Relaxed crystal structures

Y2MnCrO6 (P21/c), relaxed in r2SCAN:
{"group": "P2_1/c", "cell": {"a": 7.497, "b": 5.249, "c": 5.627, "beta": 90.4}, "sites": [["Y", "4e", 0.25, 0.0183, 0.4263], ["Mn", "2a", 0, 0, 0], ["Cr", "2b", 0.5, 0, 0], ["O", "4e", 0.054, 0.2028, 0.6809], ["O", "4e", 0.2502, 0.6092, 0.536], ["O", "4e", 0.4453, 0.1931, 0.6982]]}

CaTb3Mn4O12 (Pm), relaxed in r2SCAN:
{"group": "Pm", "cell": {"a": 5.281, "b": 7.533, "c": 5.52, "beta": 90.01}, "sites": [["Ca", "1a", -0.0023, 0, -0.0052], ["Tb", "1a", 0.469, 0, 0.5031], ["Tb", "1b", 0.5001, 0.5, 0.3756], ["Tb", "1b", 0.9689, 0.5, 0.8743], ["Mn", "2c", 0.4829, 0.2482, 0.9404], ["Mn", "2c", 0.9864, 0.2484, 0.4367], ["O", "1a", 0.5698, 0, 0.91], ["O", "1a", 0.8895, 0, 0.4142], ["O", "1b", 0.0783, 0.5, 0.4646], ["O", "1b", 0.3878, 0.5, 0.9663], ["O", "2c", 0.1907, 0.2058, 0.7331], ["O", "2c", 0.2902, 0.2067, 0.2459], ["O", "2c", 0.6901, 0.3004, 0.6407], ["O", "2c", 0.7802, 0.3046, 0.1423]]}

LiCoMnO4 (P4322), relaxed in r2SCAN:
{"group": "P4_322", "cell": {"a": 5.661, "c": 8.042}, "sites": [["Li", "4c", 0.2461, 0.2461, 0.625], ["Co", "4a", 0, 0.2513, 0], ["Mn", "4b", 0.5, 0.2466, 0], ["O", "8d", 0.2507, 0.0278, 0.0136], ["O", "8d", 0.2517, 0.4769, 0.014]]}
